Relaxed structures: P63/mmc LaSeF(10-10) on Pm-3m BaSnO3(100)

1 cell of LaSeF(10-10) on 2 of BaSnO3(100), with [1-210] along [010]; the film is strained by +0.7% and −1.9% in the plane and +1.0% along its normal. The learned potential PET-MAD placed the film on the substrate, for up to three pairs of terminations. DFT then relaxed up to 6 Å on each side of the interface, with the rest of the substrate held and the rest of the film rigid, and the same atoms of each slab alone.

The interface (10 Ba, 10 F, 10 La, 30 O, 10 Se and 10 Sn atoms), relaxed in r2SCAN+rVV10:
80
Lattice="4.1233 0 0 0 8.2465 0 0 0 53.76" pbc="T T F"
Sn 2.06 2.06 7.288
O 4.122 2.059 7.269
O 2.064 4.122 7.269
Sn 2.06 6.184 7.288
O 4.122 6.182 7.269
O 2.064 8.245 7.269
O 2.062 2.061 9.314
Ba 4.122 4.12 9.26
O 2.062 6.184 9.314
Ba 4.122 8.243 9.26
O 0.001 2.061 11.37
Sn 2.062 2.06 11.376
O 2.064 4.122 11.371
O 0.001 6.184 11.37
Sn 2.062 6.183 11.376
O 2.064 8.245 11.371
Ba 0 0 13.43
O 2.062 2.062 13.43
Ba 0 4.123 13.43
O 2.062 6.185 13.43
O 2.062 0 15.492
O 0 2.062 15.492
Sn 2.062 2.062 15.492
O 2.062 4.123 15.492
O 0 6.185 15.492
Sn 2.062 6.185 15.492
Ba 0 0 17.554
O 2.062 2.062 17.554
Ba 0 4.123 17.554
O 2.062 6.185 17.554
O 2.062 0 19.615
O 0 2.062 19.615
Sn 2.062 2.062 19.615
O 2.062 4.123 19.615
O 0 6.185 19.615
Sn 2.062 6.185 19.615
Ba 4.123 0.016 21.659
O 2.062 2.061 21.684
Ba 0 4.107 21.658
O 2.062 6.186 21.664
O 2.062 0.013 23.74
O 2.062 4.111 23.735
O 0 6.185 23.66
Sn 2.062 6.184 23.711
O 0 2.061 23.76
Sn 2.062 2.062 23.782
Ba 0 4.237 25.68
O 2.062 6.184 25.735
Ba 4.123 8.129 25.679
O 2.062 2.067 25.856
F 0.001 2.054 27.286
La 2.062 2.061 28.288
Se 0 4.228 29.375
Se 0 8.138 29.38
La 2.062 6.182 30.641
F 2.062 2.06 30.724
La 0 2.058 31.92
F 0 6.18 31.901
Se 2.062 4.122 33.119
Se 2.062 8.239 33.117
La 0 6.181 34.326
F 0 2.057 34.355
La 2.062 2.057 35.592
F 2.062 6.181 35.563
Se 0.001 4.119 36.8
Se 0 8.243 36.796
F 2.062 2.057 38.032
La 2.062 6.181 38.004
F 0 6.181 39.241
La 0 2.057 39.27
Se 2.06 4.111 40.472
Se 2.058 8.245 40.469
F 4.122 2.058 41.696
La 0.002 6.181 41.682
F 2.064 6.179 42.912
La 2.056 2.055 42.961
Se 4.122 0.021 44.138
Se 4.122 4.09 44.139
La 2.061 6.179 45.288
F 0 6.179 46.532

The strained slab of P63/mmc LaSeF(10-10) alone (10 F, 10 La and 10 Se atoms), relaxed in r2SCAN+rVV10:
30
Lattice="4.1233 0 0 0 8.2465 0 0 0 33.6" pbc="T T F"
F 0 2.054 7.066
La 2.061 2.054 8.31
Se 4.123 4.153 9.432
Se 0 8.203 9.431
F 2.062 2.055 10.675
La 2.062 6.178 10.66
La 0 2.054 11.915
F 4.123 6.176 11.898
Se 2.062 4.12 13.114
Se 2.062 8.236 13.114
La 0.001 6.178 14.328
F 0.001 2.054 14.357
La 2.062 2.054 15.594
F 2.062 6.178 15.566
Se 0.002 4.116 16.802
Se 0 8.24 16.798
F 2.062 2.054 18.034
La 2.062 6.178 18.006
F 0.001 6.178 19.243
La 0 2.054 19.272
Se 2.06 4.108 20.474
Se 2.059 8.243 20.471
F 4.122 2.056 21.698
La 0.003 6.178 21.684
F 2.064 6.177 22.914
La 2.056 2.052 22.963
Se 4.122 0.018 24.14
Se 4.123 4.087 24.141
La 2.061 6.176 25.29
F 0 6.176 26.534

The interface (10 Ba, 10 F, 10 La, 30 O, 10 Se and 10 Sn atoms), relaxed in r2SCAN+rVV10:
80
Lattice="4.1233 0 0 0 8.2465 0 0 0 53.76" pbc="T T F"
O 2.059 2.06 6.925
O 2.059 6.183 6.925
Ba 0.001 4.122 7.049
Ba 0.001 8.245 7.049
O 0 2.06 8.985
Sn 2.061 2.059 8.964
O 2.062 4.122 8.985
O 0 6.183 8.985
Sn 2.061 6.183 8.964
O 2.062 8.245 8.985
O 2.061 2.062 11.034
O 2.061 6.185 11.034
Ba 4.121 4.12 11.063
Ba 4.121 8.244 11.063
O 2.062 0 13.098
O 0 2.062 13.098
Sn 2.062 2.062 13.098
O 2.062 4.123 13.098
O 0 6.185 13.098
Sn 2.062 6.185 13.098
Ba 0 0 15.159
O 2.062 2.062 15.159
Ba 0 4.123 15.159
O 2.062 6.185 15.159
O 2.062 0 17.221
O 0 2.062 17.221
Sn 2.062 2.062 17.221
O 2.062 4.123 17.221
O 0 6.185 17.221
Sn 2.062 6.185 17.221
Ba 0 0 19.283
O 2.062 2.062 19.283
Ba 0 4.123 19.283
O 2.062 6.185 19.283
O 2.063 0.004 21.335
Sn 2.063 2.063 21.34
O 2.063 4.122 21.337
O 0.001 6.186 21.348
Sn 2.063 6.186 21.335
O 0.001 2.063 21.36
O 2.063 2.061 23.41
Ba 0.002 4.15 23.441
O 2.063 6.191 23.379
Ba 0.002 8.223 23.442
Sn 2.064 2.063 25.424
O 2.064 4.14 25.355
O 0.002 6.186 25.446
Sn 2.064 6.187 25.418
O 2.064 8.236 25.365
O 0.002 2.067 25.798
F 2.065 2.099 27.489
La 0.004 2.102 28.631
Se 2.072 -0.001 29.749
Se 2.071 4.215 29.744
F 0.011 2.108 31.025
La 0.012 6.229 30.974
La 2.073 2.109 32.245
F 2.074 6.231 32.223
Se 0.012 0.042 33.449
Se 0.012 4.176 33.45
F 2.075 2.11 34.686
La 2.074 6.234 34.658
La 0.013 2.11 35.924
F 0.013 6.234 35.895
Se 2.074 0.049 37.128
Se 2.075 4.172 37.132
La 0.013 6.234 38.335
F 0.013 2.11 38.364
La 2.074 2.11 39.601
F 2.075 6.234 39.572
Se 0.009 0.052 40.801
Se 0.011 4.164 40.804
F 2.073 2.111 42.028
La 2.076 6.234 42.013
F 0.015 6.232 43.244
La 0.007 2.108 43.292
Se 2.073 0.074 44.47
Se 2.073 4.143 44.471
La 0.012 6.232 45.62
F 2.074 6.232 46.863
